Relaxed structures: Im-3m Ta(100) on I4/mmm OsAl2(001)

1 cell of Ta(100) on 1 of OsAl2(001), with [010] along [010]; the film is strained by −4.4% and −4.4% in the plane and +5.7% along its normal. The learned potential PET-MAD placed the film on the substrate, for up to three pairs of terminations. DFT then relaxed up to 6 Å on each side of the interface, with the rest of the substrate held and the rest of the film rigid, and the same atoms of each slab alone.

The interface (Al12Os6Ta7), relaxed in r2SCAN+rVV10:
25
Lattice="3.1491 0 0 0 3.1491 0 0 0 50.4" pbc="T T F"
Al 0.006 0.002 7.541
Os 1.58 1.575 8.856
Al 0.004 0.001 10.176
Al 1.576 1.575 11.656
Os 0 0 12.961
Al 1.575 1.575 14.298
Al 0 0 15.766
Os 1.575 1.575 17.103
Al 0 0 18.44
Al 1.575 1.575 19.909
Os 0 0 21.246
Al 1.575 1.575 22.583
Al 0 0 24.051
Os 1.575 1.575 25.388
Al 0 0 26.739
Al 1.574 1.575 28.205
Os 0 0 29.48
Al 1.575 1.574 30.899
Ta 0.001 3.148 32.702
Ta 1.577 1.573 34.459
Ta 0.004 3.148 36.126
Ta 1.578 1.573 37.865
Ta 0.001 3.147 39.62
Ta 1.575 1.572 41.366
Ta 3.147 3.148 42.964

The strained slab of Im-3m Ta(100) alone (Ta7), relaxed in r2SCAN+rVV10:
7
Lattice="3.1491 0 0 0 3.1491 0 0 0 24" pbc="T T F"
Ta 0.007 3.143 6.864
Ta 1.582 1.568 8.495
Ta 0.008 3.142 10.191
Ta 1.582 1.568 11.996
Ta 0.005 3.142 13.752
Ta 1.579 1.567 15.497
Ta 0.003 3.143 17.095
